Relaxed structures from a DFT study of these cases:
- Ti on Al's site in Al3Sc (Pm-3m)
- Ti on Sc's site in Al3Sc (Pm-3m)

They can include metastable forms and reference structures, such as a clean host or a free molecule. Learned potentials proposed many of the starting structures, and made any amorphous part.

A periodic cell (Al162Sc53Ti), relaxed in r2SCAN:
216
Lattice="12.2612 0 12.2612 0 12.2612 12.2612 -12.2612 0 12.2612" pbc="T T T"
Ti 0 0 0
Al -2.016 0 2.016
Al 2.016 0 2.016
Al 0 2.016 2.016
Sc -4.079 0 4.079
Sc 0 0 4.089
Sc 4.079 0 4.079
Sc 0 4.079 4.079
Al -6.131 0 6.131
Al -2.043 0 6.128
Al 2.043 0 6.128
Al 6.131 0 6.131
Al -4.088 2.042 6.128
Al 0 2.043 6.128
Al 4.088 2.042 6.128
Al -2.042 4.088 6.128
Al 2.042 4.088 6.128
Al 0 6.131 6.131
Sc -8.183 0 8.183
Sc -4.088 0 8.174
Sc 0 0 8.173
Sc 4.088 0 8.174
Sc 8.183 0 8.183
Al -6.133 2.042 8.173
Al -2.044 2.044 8.173
Al 2.044 2.044 8.173
Al 6.133 2.042 8.173
Sc -4.087 4.087 8.174
Sc 0 4.088 8.174
Sc 4.087 4.087 8.174
Al -2.042 6.133 8.173
Al 2.042 6.133 8.173
Sc 0 8.183 8.183
Al -10.245 0 10.245
Al -6.133 0 10.218
Al -2.044 0 10.217
Al 2.044 0 10.217
Al 6.133 0 10.218
Al 10.245 0 10.245
Al -4.088 2.044 10.218
Al 0 2.044 10.217
Al 4.088 2.044 10.218
Al -6.133 4.088 10.219
Al -2.044 4.088 10.218
Al 2.044 4.088 10.218
Al 6.133 4.088 10.219
Al -4.088 6.133 10.219
Al 0 6.133 10.218
Al 4.088 6.133 10.219
Al 0 10.245 10.245
Sc -8.173 0 12.261
Sc -4.089 0 12.261
Sc 0 0 12.261
Sc 4.089 0 12.261
Sc 8.173 0 12.261
Al -10.245 2.016 12.261
Al -6.133 2.043 12.261
Al -2.044 2.044 12.261
Al 2.044 2.044 12.261
Al 6.133 2.043 12.261
Al 10.245 2.016 12.261
Sc -8.183 4.079 12.261
Sc -4.088 4.088 12.261
Sc 0 4.089 12.261
Sc 4.088 4.088 12.261
Sc 8.183 4.079 12.261
Al -6.131 6.131 12.261
Al -2.043 6.133 12.261
Al 2.043 6.133 12.261
Al 6.131 6.131 12.261
Sc -4.079 8.183 12.261
Sc 0 8.173 12.261
Sc 4.079 8.183 12.261
Al -2.016 10.245 12.261
Al 2.016 10.245 12.261
Al -6.133 0 14.304
Al -2.044 0 14.305
Al 2.044 0 14.305
Al 6.133 0 14.304
Al -8.185 2.041 14.302
Al -4.088 2.044 14.305
Al 0 2.044 14.305
Al 4.088 2.044 14.305
Al 8.185 2.041 14.302
Al -10.22 4.077 14.302
Al -6.133 4.088 14.303
Al -2.044 4.088 14.305
Al 2.044 4.088 14.305
Al 6.133 4.088 14.303
Al 10.22 4.077 14.302
Al -8.173 6.128 14.303
Al -4.088 6.133 14.303
Al 0 6.133 14.304
Al 4.088 6.133 14.303
Al 8.173 6.128 14.303
Al -6.128 8.173 14.303
Al -2.041 8.185 14.302
Al 2.041 8.185 14.302
Al 6.128 8.173 14.303
Al -4.077 10.22 14.302
Al 0 10.245 14.277
Al 4.077 10.22 14.302
Sc -4.088 0 16.349
Sc 0 0 16.35
Sc 4.088 0 16.349
Al -10.22 2.041 16.338
Al -6.133 2.042 16.349
Al -2.044 2.044 16.35
Al 2.044 2.044 16.35
Al 6.133 2.042 16.349
Al 10.22 2.041 16.338
Sc -8.177 4.084 16.345
Sc -4.087 4.087 16.348
Sc 0 4.088 16.349
Sc 4.087 4.087 16.348
Sc 8.177 4.084 16.345
Al -10.219 6.128 16.349
Al -6.131 6.131 16.347
Al -2.042 6.133 16.349
Al 2.042 6.133 16.349
Al 6.131 6.131 16.347
Al 10.219 6.128 16.349
Sc -8.174 8.174 16.348
Sc -4.084 8.177 16.345
Sc 0 8.183 16.34
Sc 4.084 8.177 16.345
Sc 8.174 8.174 16.348
Al -6.128 10.219 16.349
Al -2.041 10.22 16.338
Al 2.041 10.22 16.338
Al 6.128 10.219 16.349
Al -2.043 0 18.395
Al 2.043 0 18.395
Al -4.088 2.042 18.394
Al 0 2.043 18.395
Al 4.088 2.042 18.394
Al -6.131 4.085 18.392
Al -2.042 4.088 18.394
Al 2.042 4.088 18.394
Al 6.131 4.085 18.392
Al -8.176 6.131 18.392
Al -4.085 6.131 18.392
Al 0 6.131 18.392
Al 4.085 6.131 18.392
Al 8.176 6.131 18.392
Al -10.219 8.173 18.394
Al -6.131 8.176 18.392
Al -2.042 8.173 18.389
Al 2.042 8.173 18.389
Al 6.131 8.176 18.392
Al 10.219 8.173 18.394
Al -8.173 10.219 18.394
Al -4.088 10.219 18.389
Al 0 10.218 18.389
Al 4.088 10.219 18.389
Al 8.173 10.219 18.394
Sc 0 0 20.434
Al -2.041 2.041 20.446
Al 2.041 2.041 20.446
Sc -4.084 4.084 20.438
Sc 0 4.079 20.444
Sc 4.084 4.084 20.438
Al -6.131 6.131 20.437
Al -2.042 6.128 20.435
Al 2.042 6.128 20.435
Al 6.131 6.131 20.437
Sc -8.177 8.177 20.438
Sc -4.087 8.174 20.435
Sc 0 8.174 20.435
Sc 4.087 8.174 20.435
Sc 8.177 8.177 20.438
Al -10.22 10.22 20.446
Al -6.133 10.219 20.435
Al -2.044 10.218 20.434
Al 2.044 10.218 20.434
Al 6.133 10.219 20.435
Al 10.22 10.22 20.446
Al -4.077 2.041 22.481
Al 0 2.016 22.507
Al 4.077 2.041 22.481
Al -2.041 4.077 22.481
Al 2.041 4.077 22.481
Al -4.088 6.128 22.481
Al 0 6.128 22.479
Al 4.088 6.128 22.481
Al -10.22 8.185 22.481
Al -6.133 8.173 22.481
Al -2.044 8.173 22.479
Al 2.044 8.173 22.479
Al 6.133 8.173 22.481
Al 10.22 8.185 22.481
Al -8.185 10.22 22.481
Al -4.088 10.218 22.479
Al 0 10.217 22.478
Al 4.088 10.218 22.479
Al 8.185 10.22 22.481
Sc 0 4.089 24.522
Al -2.043 6.128 24.522
Al 2.043 6.128 24.522
Sc -4.088 8.174 24.522
Sc 0 8.173 24.522
Sc 4.088 8.174 24.522
Al -6.133 10.218 24.522
Al -2.044 10.217 24.522
Al 2.044 10.217 24.522
Al 6.133 10.218 24.522
Al 0 6.128 26.566
Al -2.044 8.173 26.566
Al 2.044 8.173 26.566
Al -4.088 10.218 26.566
Al 0 10.217 26.567
Al 4.088 10.218 26.566
Sc 0 8.174 28.61
Al -2.044 10.218 28.611
Al 2.044 10.218 28.611
Al 0 10.218 30.656

A periodic cell (Al161Sc54Ti, net moment 2 μB), relaxed in r2SCAN:
216
Lattice="12.2612 0 12.2612 0 12.2612 12.2612 -12.2612 0 12.2612" pbc="T T T"
Ti 0 2.044 2.044
Sc 0 4.118 4.118
Al -2.053 0.005 6.13
Al 2.053 0.005 6.13
Al 0 2.044 6.123
Al 0 6.139 6.139
Sc -8.174 0 8.176
Sc -4.087 0 8.172
Sc 0 0.004 8.169
Sc 4.087 0 8.172
Sc 8.174 0 8.176
Al -6.131 2.044 8.174
Al -2.046 2.044 8.177
Al 2.046 2.044 8.177
Al 6.131 2.044 8.174
Sc -4.087 4.087 8.172
Sc 0 4.084 8.169
Sc 4.087 4.087 8.172
Al -2.043 6.131 8.175
Al 2.043 6.131 8.175
Sc 0 8.174 8.174
Al -10.208 0.005 10.219
Al -6.125 0 10.216
Al -2.041 -0.001 10.216
Al 2.041 -0.001 10.216
Al 6.125 0 10.216
Al 10.208 0.005 10.219
Al -8.174 2.044 10.222
Al -4.083 2.044 10.217
Al 0 2.044 10.217
Al 4.083 2.044 10.217
Al 8.174 2.044 10.222
Al -6.125 4.087 10.216
Al -2.041 4.088 10.216
Al 2.041 4.088 10.216
Al 6.125 4.087 10.216
Al -4.085 6.131 10.217
Al 0 6.131 10.218
Al 4.085 6.131 10.217
Al -2.043 8.173 10.217
Al 2.043 8.173 10.217
Al 0 10.209 10.209
Sc 0 12.231 12.231
Sc 0 -0.001 12.26
Al -10.229 2.044 12.294
Al -6.121 2.044 12.262
Al -2.041 2.044 12.262
Al 2.041 2.044 12.262
Al 6.121 2.044 12.262
Al 10.229 2.044 12.294
Sc -8.156 4.09 12.258
Sc -4.082 4.088 12.26
Sc 0 4.088 12.26
Sc 4.082 4.088 12.26
Sc 8.156 4.09 12.258
Al -6.125 6.132 12.261
Al -2.041 6.132 12.26
Al 2.041 6.132 12.26
Al 6.125 6.132 12.261
Sc -4.087 8.176 12.261
Sc 0 8.18 12.265
Sc 4.087 8.176 12.261
Al -10.229 0.033 14.305
Al -6.121 0.001 14.305
Al -2.041 0.001 14.305
Al 2.041 0.001 14.305
Al 6.121 0.001 14.305
Al 10.229 0.033 14.305
Al -8.162 2.044 14.305
Al -4.08 2.044 14.305
Al 0 2.044 14.305
Al 4.08 2.044 14.305
Al 8.162 2.044 14.305
Al -10.229 4.054 14.305
Al -6.121 4.086 14.305
Al -2.041 4.087 14.305
Al 2.041 4.087 14.305
Al 6.121 4.086 14.305
Al 10.229 4.054 14.305
Al -8.174 6.126 14.305
Al -4.083 6.131 14.305
Al 0 6.131 14.305
Al 4.083 6.131 14.305
Al 8.174 6.126 14.305
Al -6.131 8.174 14.305
Al -2.046 8.171 14.305
Al 2.046 8.171 14.305
Al 6.131 8.174 14.305
Al 0 10.226 14.305
Sc 0 -0.001 16.349
Al -10.229 2.044 16.315
Al -6.121 2.044 16.347
Al -2.041 2.044 16.348
Al 2.041 2.044 16.348
Al 6.121 2.044 16.347
Al 10.229 2.044 16.315
Sc -4.082 4.088 16.35
Sc 0 4.088 16.349
Sc 4.082 4.088 16.35
Al -10.208 6.13 16.343
Al -6.125 6.132 16.349
Al -2.041 6.132 16.349
Al 2.041 6.132 16.349
Al 6.125 6.132 16.349
Al 10.208 6.13 16.343
Sc -8.174 8.172 16.348
Sc -4.087 8.176 16.348
Sc 0 8.18 16.345
Sc 4.087 8.176 16.348
Sc 8.174 8.172 16.348
Al -2.053 10.219 16.343
Al 2.053 10.219 16.343
Sc -8.156 4.09 16.351
Sc 8.156 4.09 16.351
Sc 0 12.231 16.379
Al -6.125 0 18.394
Al -2.041 -0.001 18.393
Al 2.041 -0.001 18.393
Al 6.125 0 18.394
Al -8.174 2.044 18.387
Al -4.083 2.044 18.393
Al 0 2.044 18.393
Al 4.083 2.044 18.393
Al 8.174 2.044 18.387
Al -10.208 4.082 18.391
Al -6.125 4.087 18.394
Al -2.041 4.088 18.393
Al 2.041 4.088 18.393
Al 6.125 4.087 18.394
Al 10.208 4.082 18.391
Al -8.171 6.131 18.393
Al -4.085 6.131 18.393
Al 0 6.131 18.392
Al 4.085 6.131 18.393
Al 8.171 6.131 18.393
Al -10.218 8.175 18.392
Al -6.131 8.174 18.392
Al -2.043 8.173 18.392
Al 2.043 8.173 18.392
Al 6.131 8.174 18.392
Al 10.218 8.175 18.392
Al -8.176 10.217 18.393
Al -4.091 10.217 18.393
Al 0 10.209 18.401
Al 4.091 10.217 18.393
Al 8.176 10.217 18.393
Sc 0 0.004 20.441
Al -2.046 2.044 20.433
Al 2.046 2.044 20.433
Sc -4.087 4.087 20.437
Sc 0 4.084 20.441
Sc 4.087 4.087 20.437
Al -6.131 6.131 20.435
Al -2.043 6.131 20.434
Al 2.043 6.131 20.434
Al 6.131 6.131 20.435
Sc -8.174 8.174 20.435
Sc -4.087 8.174 20.435
Sc 0 8.174 20.435
Sc 4.087 8.174 20.435
Sc 8.174 8.174 20.435
Al -10.218 10.217 20.434
Al -6.131 10.217 20.435
Al -2.043 10.217 20.437
Al 2.043 10.217 20.437
Al 6.131 10.217 20.435
Al 10.218 10.217 20.434
Al 0 2.044 22.487
Al -2.053 4.082 22.48
Al 2.053 4.082 22.48
Al -4.091 6.131 22.478
Al 0 6.139 22.47
Al 4.091 6.131 22.478
Al -6.131 8.174 22.479
Al -2.043 8.175 22.479
Al 2.043 8.175 22.479
Al 6.131 8.174 22.479
Al -8.171 10.217 22.478
Al -4.085 10.217 22.478
Al 0 10.218 22.479
Al 4.085 10.217 22.478
Al 8.171 10.217 22.478
Sc 0 4.118 24.492
Al -2.053 6.13 24.528
Al 2.053 6.13 24.528
Sc -4.087 8.172 24.523
Sc 0 8.169 24.526
Sc 4.087 8.172 24.523
Al -10.208 10.219 24.528
Al -6.125 10.216 24.522
Al -2.041 10.216 24.522
Al 2.041 10.216 24.522
Al 6.125 10.216 24.522
Al 10.208 10.219 24.528
Sc -8.156 12.258 24.52
Sc -4.082 12.26 24.521
Sc 4.082 12.26 24.521
Sc 8.156 12.258 24.52
Al 0 6.123 26.566
Al -2.046 8.177 26.566
Al 2.046 8.177 26.566
Al -8.174 10.222 26.566
Al -4.083 10.217 26.566
Al 0 10.217 26.566
Al 4.083 10.217 26.566
Al 8.174 10.222 26.566
Sc 0 8.169 28.606
Al -6.125 10.216 28.61
Al -2.041 10.216 28.61
Al 2.041 10.216 28.61
Al 6.125 10.216 28.61
Sc -8.156 12.258 28.612
Sc -4.082 12.26 28.611
Sc 4.082 12.26 28.611
Sc 8.156 12.258 28.612
Al 0 10.218 30.653
